Relaxed structures: Fm-3m Ag(110) on Pnnm CaCl2(110)

3 cells of Ag(110) on 1 of CaCl2(110), with [001] along [001]; the film is strained by +3.5% and +1.5% in the plane and −1.4% along its normal. The learned potential PET-MAD placed the film on the substrate, for up to three pairs of terminations. DFT then relaxed up to 6 Å on each side of the interface, with the rest of the substrate held and the rest of the film rigid, and the same atoms of each slab alone.

The interface (24 Ag, 10 Ca and 20 Cl atoms), relaxed in r2SCAN+rVV10:
54
Lattice="4.1424 0 0 0 8.9644 0 0 0 46.08" pbc="T T F"
Cl 4.141 4.214 6.748
Cl 2.07 0.99 7.886
Ca 2.069 3.805 8.364
Ca 4.14 8.3 8.546
Cl 2.072 6.577 8.84
Cl 4.141 3.454 10.217
Cl 0 8.745 11.17
Cl 2.071 5.679 12.64
Ca 0 3.914 12.92
Ca 2.071 8.396 12.92
Cl 2.071 2.15 13.2
Cl 0 8.192 14.695
Cl 0 4.308 15.623
Cl 2.071 1.386 17.119
Ca 2.071 4.104 17.398
Ca 0 8.586 17.398
Cl 2.071 6.821 17.678
Cl 0 3.899 19.173
Cl 0 0.015 20.101
Cl 2.071 6.058 21.597
Ca 0 4.293 21.877
Ca 2.071 8.775 21.877
Cl 2.071 2.528 22.156
Cl 0.002 8.607 23.725
Cl 0.013 4.87 24.446
Cl 2.083 1.61 26.083
Ca 2.086 4.35 26.096
Cl 2.083 7.068 26.643
Ca 0.012 8.865 26.56
Cl 0.016 4.096 27.768
Ag 2.114 1.216 29.596
Ag 2.114 7.251 29.596
Ag 2.11 4.234 29.73
Ag 0.042 8.722 30.838
Ag 0.042 2.692 30.962
Ag 0.042 5.774 30.962
Ag 2.114 1.237 32.386
Ag 2.113 4.232 32.431
Ag 2.114 7.235 32.373
Ag 0.042 2.732 33.813
Ag 0.042 5.735 33.816
Ag 0.043 8.714 33.758
Ag 2.114 1.244 35.238
Ag 2.114 4.232 35.238
Ag 2.114 7.221 35.238
Ag 0.042 2.741 36.629
Ag 0.042 5.73 36.629
Ag 0.042 8.718 36.629
Ag 2.112 1.244 38.123
Ag 2.112 4.233 38.123
Ag 2.112 7.221 38.123
Ag 0.039 2.738 39.389
Ag 0.039 5.726 39.389
Ag 0.039 8.714 39.389

The slab of Pnnm CaCl2(110) alone (10 Ca and 20 Cl atoms), relaxed in r2SCAN+rVV10:
30
Lattice="4.1424 0 0 0 8.9644 0 0 0 34.56" pbc="T T F"
Cl 4.141 4.214 6.629
Cl 2.07 0.99 7.767
Ca 2.069 3.805 8.245
Ca 4.14 8.3 8.427
Cl 2.072 6.577 8.72
Cl 4.141 3.454 10.098
Cl 0 8.745 11.05
Cl 2.071 5.679 12.521
Ca 0 3.914 12.801
Ca 2.071 8.396 12.801
Cl 2.071 2.15 13.08
Cl 0 8.192 14.576
Cl 0 4.308 15.504
Cl 2.071 1.386 17
Ca 2.071 4.104 17.279
Ca 0 8.586 17.279
Cl 2.071 6.821 17.559
Cl 0 3.899 19.054
Cl 0 0.015 19.982
Cl 2.071 6.058 21.478
Ca 0 4.293 21.757
Ca 2.071 8.775 21.757
Cl 2.071 2.528 22.037
Cl 0.001 8.433 23.506
Cl 0.007 4.758 24.457
Cl 2.079 1.627 25.842
Ca 0.007 8.866 26.132
Ca 2.079 4.398 26.315
Cl 2.081 7.211 26.785
Cl 0.009 4.007 27.931

The strained slab of Fm-3m Ag(110) alone (24 Ag atoms), relaxed in r2SCAN+rVV10:
24
Lattice="4.1424 0 0 0 8.9644 0 0 0 23.04" pbc="T T F"
Ag 2.117 1.246 6.638
Ag 2.117 4.233 6.639
Ag 2.117 7.223 6.638
Ag 0.046 2.738 7.904
Ag 0.046 5.728 7.903
Ag 0.046 8.716 7.903
Ag 2.118 1.242 9.396
Ag 2.118 4.231 9.396
Ag 2.118 7.218 9.396
Ag 0.048 2.734 10.783
Ag 0.048 5.723 10.783
Ag 0.048 8.711 10.783
Ag 2.119 1.239 12.236
Ag 2.119 4.227 12.236
Ag 2.119 7.215 12.236
Ag 0.048 2.736 13.627
Ag 0.048 5.724 13.627
Ag 0.048 8.712 13.627
Ag 2.118 1.239 15.121
Ag 2.118 4.227 15.121
Ag 2.118 7.215 15.121
Ag 0.045 2.732 16.387
Ag 0.045 5.72 16.387
Ag 0.045 8.708 16.387
